Computed properties of AgLi4NBr2 (R-3m)

AgLi4NBr2 was modelled from NaLi4NBr2 (R-3m; itself a constructed crystal) by replacing Na by Ag.

Our DFT code relaxed the cell in r2SCAN, with our DFT code's soft PAW datasets, plane waves to 500 eV, Gaussian smearing of 0.02 eV. A copy was also relaxed with the hybrid HSE06 (our DFT code) and PBEsol (our DFT code).

Computing times, on virtual CPUs of a shared Intel Xeon server
Method | k-points | One run
r2SCAN (our DFT code) | 8×8×8 | 3.5 min on 1 CPU
PBEsol (our DFT code) | 8×8×8 | 82 s on 1 CPU
r2SCAN+D4 (our DFT code) | 8×8×8 | 61 s on 1 CPU
PBE0-1/3 (our DFT code) | 4×4×4 | 89 s on 1 CPU
HSE06 (our DFT code) | 4×4×4 | 84 s on 1 CPU
RPA@r2SCAN (VASP) | n/a | not given
One run is the wall time to compute the 8-atom cell from scratch, at fixed geometry with those k-points, plus any analysis of its bands, orbitals and charges, which differs between methods. Semilocal runs correct the energies, forces and stresses of PBE0-1/3 (our DFT code) and HSE06 (our DFT code) for a coarse k-mesh, and a single run's time leaves them out. The RPA's time for a cell covers about twenty starts of its program, on the primitive cell and several k-meshes, which count as one run.

The formation energy's elemental references include the Br2 molecule. The HSE06 k-mesh is coarse, which can put its gap about 0.05 eV off.

Band gap (eV): r2SCAN gives 0.94, HSE06 gives 1.55, PBEsol gives 0.63
Formation energy (eV/atom): r2SCAN gives −0.809, HSE06 gives −0.736, PBEsol gives −0.708
Volume per atom (Å³): r2SCAN gives 16.29, HSE06 gives 16.31, PBEsol gives 15.84
Bulk modulus (GPa): HSE06 gives 40, PBEsol gives 42
Harmonic-mean electron mass (m_e): r2SCAN gives 0.301, HSE06 gives 0.308, PBEsol gives 0.244
Harmonic-mean hole mass (m_e): r2SCAN gives 0.99, HSE06 gives 1.00, PBEsol gives 0.83

In r2SCAN the gap is direct; the valence edge is mainly N p. PBE0-1/3 typically makes a semiconductor's gap 1.1 eV too wide. The hybrid PBE0-1/3 in our DFT code disagrees on the band gap, giving 2.86 eV. MS-B86bl in the program VASP has no result, as its relaxation didn't settle in 14 steps.

At 0 K, r2SCAN finds no imaginary vibration at the zone centre. The RPA's numerical error is about 5 meV per atom in a crystal with a clear gap and 15 in one without, or at times three times that, so it doesn't resolve smaller differences. In RPA@r2SCAN (VASP), at the r2SCAN geometry, this crystal's formation energy from the elements is −0.811 eV/atom.

Trigonal, R-3m (No. 166, hexagonal axes), with a = 3.789 Å, c = 31.444 Å
Li 6c (0, 0, 0.1723), 6c (0, 0, 0.4397)
N 3b (0, 0, 1/2)
Ag 3a (0, 0, 0)
Br 6c (0, 0, 0.2738)

Ag has 6 Br at 2.88 Å.